Relaxed point defects in FeVPt2 (P4/mmm)

Each is one defect in a periodic cell, named by the atoms that it adds and removes. Nearby atoms may have rearranged, and its site needn't be the most stable one. Unless it was free, the lattice is the bulk crystal's, which may come from another functional.

One Fe vacancy (Fe11Pt24V12, net moment 8.7 μB), relaxed in r2SCAN:
47
Lattice="3.8481 3.8481 -7.6362 -7.6963 -3.8481 -3.8181 -7.6963 3.8481 3.8181" pbc="T T T"
Pt -5.767 0.001 -9.526
Pt -3.848 1.918 -9.531
Fe -3.848 0.001 -7.65
V -9.642 1.947 -7.636
V -5.775 1.926 -7.632
V -1.924 1.929 -7.635
Fe -7.725 3.845 -7.635
Pt -5.774 -0.003 -5.729
Pt -1.924 0 -5.727
Pt -11.545 1.929 -5.712
Pt -7.699 1.923 -5.722
Pt -3.847 1.925 -5.723
Pt 0.003 1.925 -5.728
Pt -9.625 3.848 -5.708
Pt -5.774 3.85 -5.729
Pt -1.922 3.851 -5.73
V -5.796 -1.951 -3.815
Fe -11.523 -0.02 -3.819
Fe -7.697 -0.027 -3.818
Fe -3.869 -0.024 -3.813
V -9.625 1.919 -3.815
V -5.772 1.924 -3.818
V -1.919 1.93 -3.821
V 1.924 1.924 -3.818
Fe -7.676 3.872 -3.823
Fe -3.848 3.875 -3.819
Fe -0.022 3.868 -3.817
V -5.748 5.799 -3.821
Pt -3.848 -1.924 -1.909
Pt -9.622 -0.003 -1.906
Pt -5.771 -0.002 -1.908
Pt -1.919 0.001 -1.928
Pt -11.548 1.923 -1.908
Pt -7.697 1.923 -1.913
Pt -3.845 1.926 -1.915
Pt 0 1.919 -1.925
Pt -1.924 3.848 -1.909
Pt -5.771 3.851 -1.907
Fe -7.696 0 0
Fe -3.82 0.003 -0.001
V -9.621 1.919 -0.002
V -5.77 1.922 -0.005
V -1.903 1.901 0
Fe -7.696 3.847 0.014
Pt -7.696 1.93 1.895
Pt -3.848 1.924 1.909
Pt -5.777 3.847 1.89
